Relaxed point defects in OsSi2 (C2/m)

Each is one defect in a periodic cell, named by the atoms that it adds and removes. Nearby atoms may have rearranged, and its site needn't be the most stable one. Unless it was free, the lattice is the bulk crystal's, which may come from another functional.

P in place of one Os atom (Os19PSi40), relaxed in r2SCAN:
60
Lattice="0.7761 7.4926 6.5419 -0.7761 7.4926 -6.5419 -7.8668 -1.4985 6.6415" pbc="T T T"
Si -3.681 7.484 -3.459
Si -1.456 4.489 -3.129
Si -1.419 7.491 -3.069
Os -0.653 3.001 -1.358
Os -0.635 5.978 -1.355
Os -0.63 9.003 -1.357
Os -0.658 11.988 -1.357
Os -4.979 7.48 -1.251
Si -3.05 2.984 -0.625
Si -3.047 5.983 -0.638
Si -3.048 8.998 -0.645
Si -1.247 1.508 0.642
Si -1.29 4.525 0.649
Si -1.302 10.457 0.65
Si -1.258 13.477 0.639
Si -5.476 5.991 0.718
Si -1.278 7.497 0.66
Si -5.621 9.008 0.739
Os -3.686 7.515 1.35
Os -3.722 1.498 1.365
Os -3.693 4.476 1.364
Os -3.719 10.49 1.371
P -7.393 5.988 2.008
Si -2.913 2.954 3.122
Si -2.917 5.999 3.113
Si -2.905 9.023 3.126
Si -2.946 12.001 3.122
Si -7.136 4.225 3.245
Si -7.131 7.756 3.236
Si -7.236 10.535 3.154
Si -0.657 3.005 3.411
Si -0.673 6.001 3.446
Si -0.662 8.985 3.449
Si -4.981 1.485 3.526
Si -4.919 4.435 3.526
Si -4.916 7.554 3.522
Si -4.982 10.497 3.529
Os -4.194 5.997 5.245
Os 0.099 7.493 5.247
Os -4.148 2.964 5.292
Os -4.159 9.02 5.292
Os -4.202 12.005 5.296
Si -6.591 2.999 5.948
Si -2.282 4.505 5.921
Si -6.604 5.995 5.937
Si -2.297 7.495 5.907
Si -6.681 0.023 5.973
Si -6.597 8.991 5.951
Si -6.685 11.969 5.98
Si -4.839 4.494 7.248
Si -4.841 7.496 7.253
Si -4.851 10.475 7.28
Os -7.274 1.586 7.901
Os -7.254 4.521 7.931
Os -2.966 5.99 7.896
Os -7.257 7.468 7.932
Os -7.289 10.405 7.906
Si -6.491 5.992 9.709
Si -6.461 8.954 9.694
Si -4.225 5.999 10.069

P in place of one Si atom (Os20PSi39), relaxed in r2SCAN:
60
Lattice="0.7761 7.4926 6.5419 -0.7761 7.4926 -6.5419 -7.8668 -1.4985 6.6415" pbc="T T T"
Si -3.665 7.491 -3.4
Si -1.423 4.464 -3.089
P -1.421 7.493 -3.064
Os -0.646 6.015 -1.355
Os -0.645 8.971 -1.355
Os -0.619 3 -1.32
Os -4.937 7.49 -1.273
Os -0.62 11.985 -1.319
Si -3.049 3 -0.627
Si -3.054 5.984 -0.614
Si -3.054 9.001 -0.615
Si -1.278 1.521 0.658
Si -1.278 4.499 0.67
Si -5.605 5.994 0.73
Si -1.288 7.493 0.686
Si -5.599 8.991 0.725
Si -1.278 10.485 0.671
Si -1.278 13.464 0.659
Os -3.681 1.493 1.379
Os -3.701 4.495 1.369
Os -3.704 7.492 1.368
Os -3.701 10.491 1.37
Os -8.039 5.995 1.465
Si -2.901 3 3.133
Si -2.898 5.995 3.126
Si -2.901 8.993 3.127
Si -2.903 11.983 3.136
Si -7.201 4.474 3.177
Si -7.2 7.516 3.177
Si -7.219 10.498 3.168
Si -4.965 1.497 3.516
Si -0.646 3.028 3.453
Si -4.955 4.495 3.519
Si -0.642 5.998 3.466
Si -4.953 7.496 3.522
Si -0.643 8.987 3.466
Si -4.966 10.492 3.52
Os 0.159 7.493 5.235
Os -4.171 2.996 5.277
Os -4.165 5.995 5.28
Os -4.165 8.994 5.282
Os -4.175 11.99 5.28
Si -2.271 4.493 5.916
Si -2.267 7.493 5.919
Si -6.591 -0.007 5.975
Si -6.595 2.995 5.96
Si -6.588 5.995 5.958
Si -6.593 8.994 5.962
Si -6.593 11.994 5.975
Si -4.818 4.496 7.266
Si -4.812 7.493 7.268
Si -4.818 10.488 7.271
Os -7.253 4.496 7.939
Os -2.905 5.998 7.921
Os -7.252 7.492 7.939
Os -7.246 1.499 7.959
Os -7.246 10.488 7.96
Si -6.45 5.994 9.708
Si -6.441 8.981 9.711
Si -4.194 5.991 10.057
